Relaxed surfaces of EuRhAsF (P4/nmm)

Miller indices refer to the conventional cell with roughly a = 4.1 Å, c = 8.6 Å. A slab's termination, or an adsorbate's site, needn't be the most stable one. Unless it was free, the lattice is the bulk crystal's, which may come from another functional.

A (001) slab (4 As, 4 Eu, 4 F and 4 Rh atoms, net moment 13.9 μB), relaxed in RPBE with the first 9 atoms held:
16
Lattice="5.8519 0 0 0 5.8558 0 0 0 24.1589" pbc="T T F"
Eu 1.463 2.928 6.898
As 1.463 0 7.92
As 4.389 2.928 7.92
Rh 0 1.464 9.336
Rh 2.926 1.464 9.336
Rh 0 4.392 9.336
Rh 2.926 4.392 9.336
As 4.389 0 10.718
As 1.463 2.928 10.718
Eu 1.463 0 12.256
Eu 4.389 2.928 12.257
F 2.97 1.419 13.669
F 5.808 1.419 13.669
F 2.97 4.437 13.669
F 5.808 4.437 13.669
Eu 4.389 0 14.838

A (001) slab (4 As, 4 Eu, 4 F and 4 Rh atoms, net moment 13.9 μB), relaxed in RPBE with the first 9 atoms held:
16
Lattice="5.8519 0 0 0 5.8558 0 0 0 24.1589" pbc="T T F"
Eu 4.389 0 6.889
F 2.967 1.422 8.04
F 5.81 1.422 8.04
F 2.967 4.434 8.04
F 5.81 4.434 8.04
Eu 1.463 0 9.468
Eu 4.389 2.928 9.468
As 4.389 0 10.941
As 1.463 2.928 10.941
Rh 2.931 1.459 12.331
Rh 5.847 1.459 12.331
Rh 2.931 4.397 12.331
Rh 5.847 4.397 12.331
As 1.463 0 13.747
As 4.389 2.928 13.747
Eu 1.463 2.928 14.765

A (001) slab with H added as an adsorbate (4 As, 4 Eu, 4 F, 1 H and 4 Rh atoms, net moment 14.3 μB), relaxed in RPBE with the first 9 atoms held:
17
Lattice="5.8519 0 0 0 5.8558 0 0 0 24.1589" pbc="T T F"
Eu 1.463 2.928 6.898
As 1.463 0 7.92
As 4.389 2.928 7.92
Rh 0 1.464 9.336
Rh 2.926 1.464 9.336
Rh 0 4.392 9.336
Rh 2.926 4.392 9.336
As 4.389 0 10.718
As 1.463 2.928 10.718
Eu 4.388 2.929 12.36
Eu 1.459 5.854 12.359
F 2.967 1.42 13.651
F 5.807 1.421 13.653
F 2.966 4.435 13.654
F 5.808 4.434 13.656
Eu 4.383 0.004 14.966
H 4.337 0.051 17.067

A (001) slab with H added as an adsorbate (4 As, 4 Eu, 4 F, 1 H and 4 Rh atoms, net moment 13.7 μB), relaxed in RPBE with the first 9 atoms held:
17
Lattice="5.8519 0 0 0 5.8558 0 0 0 24.1589" pbc="T T F"
Eu 4.389 0 6.889
F 2.967 1.422 8.04
F 5.81 1.422 8.04
F 2.967 4.434 8.04
F 5.81 4.434 8.04
Eu 1.463 0 9.468
Eu 4.389 2.928 9.468
As 4.389 0 10.941
As 1.463 2.928 10.941
Rh 2.929 1.466 12.329
Rh 5.849 1.466 12.329
Rh 2.928 4.387 12.331
Rh 5.85 4.387 12.331
As 4.389 2.931 13.73
As 1.463 5.85 13.688
Eu 1.463 2.96 15.05
H 1.469 4.8 16.245
